Relaxed crystal structures

Au3Te6Se4 (P-1), relaxed in r2SCAN+rVV10:
{"group": "P-1", "cell": {"a": 9.053, "b": 9.283, "c": 9.271, "alpha": 98.76, "beta": 104.69, "gamma": 102.35}, "sites": [["Au", "2i", 0.0826, 0.3002, 0.066], ["Au", "2i", 0.0814, 0.0046, 0.3087], ["Au", "2i", 0.3114, 0.0026, -0.0005], ["Te", "2i", -0.0055, 0.6998, 0.2349], ["Te", "2i", 0.163, 0.3091, 0.3685], ["Te", "2i", 0.2254, 0.9985, 0.6922], ["Te", "2i", 0.2192, 0.6978, 0.9357], ["Te", "2i", 0.3866, 0.3071, 0.07], ["Te", "2i", 0.3865, 0.0032, 0.3056], ["Se", "2i", 0.1405, 0.6862, 0.6229], ["Se", "2i", 0.3106, 0.3122, 0.7582], ["Se", "2i", 0.3027, 0.6892, 0.2409], ["Se", "2i", 0.4745, 0.315, 0.3774]]}

PbTeSe3 (Pnma), relaxed in r2SCAN+rVV10:
{"group": "Pnma", "cell": {"a": 9.191, "b": 4.076, "c": 14.795}, "sites": [["Pb", "4c", 0.0195, 0.25, 0.1658], ["Te", "4c", 0.3336, 0.25, 0.9386], ["Se", "4c", 0.1965, 0.25, 0.7819], ["Se", "4c", 0.3488, 0.25, 0.5063], ["Se", "4c", 0.4799, 0.25, 0.1224]]}

PbTeSe3 (P21/c), relaxed in r2SCAN+rVV10:
{"group": "P2_1/c", "cell": {"a": 5.916, "b": 6.726, "c": 15.756, "beta": 107.08}, "sites": [["Pb", "4e", 0.4163, 0.1892, 0.3642], ["Te", "4e", 0.1806, 0.1963, 0.068], ["Se", "4e", 0.6084, 0.2582, 0.0753], ["Se", "4e", 0.2159, 0.9605, 0.1966], ["Se", "4e", 0.1271, 0.5359, 0.1321]]}

PbTeSe3 (Pnma), relaxed in r2SCANh:
{"group": "Pnma", "cell": {"a": 9.579, "b": 4.071, "c": 14.786}, "sites": [["Pb", "4c", 0.0056, 0.25, 0.1591], ["Te", "4c", 0.3333, 0.25, 0.9381], ["Se", "4c", 0.198, 0.25, 0.7851], ["Se", "4c", 0.3419, 0.25, 0.5087], ["Se", "4c", 0.4917, 0.25, 0.1227]]}

PbTeSe3 (P21/c), relaxed in r2SCANh:
{"group": "P2_1/c", "cell": {"a": 6.039, "b": 6.854, "c": 15.891, "beta": 105.55}, "sites": [["Pb", "4e", 0.4265, 0.1708, 0.3633], ["Te", "4e", 0.1985, 0.1909, 0.0708], ["Se", "4e", 0.6094, 0.255, 0.0723], ["Se", "4e", 0.227, 0.9571, 0.195], ["Se", "4e", 0.1325, 0.5184, 0.1325]]}

Sb4Te2Se (R-3m), relaxed in r2SCAN+rVV10:
{"group": "R-3m", "cell": {"a": 4.236, "c": 83.889}, "sites": [["Sb", "6c", 0, 0, 0.0328], ["Sb", "6c", 0, 0, 0.2473], ["Sb", "6c", 0, 0, 0.319], ["Sb", "6c", 0, 0, 0.4613], ["Te", "6c", 0, 0, 0.1849], ["Te", "6c", 0, 0, 0.3988], ["Se", "6c", 0, 0, 0.1069]]}
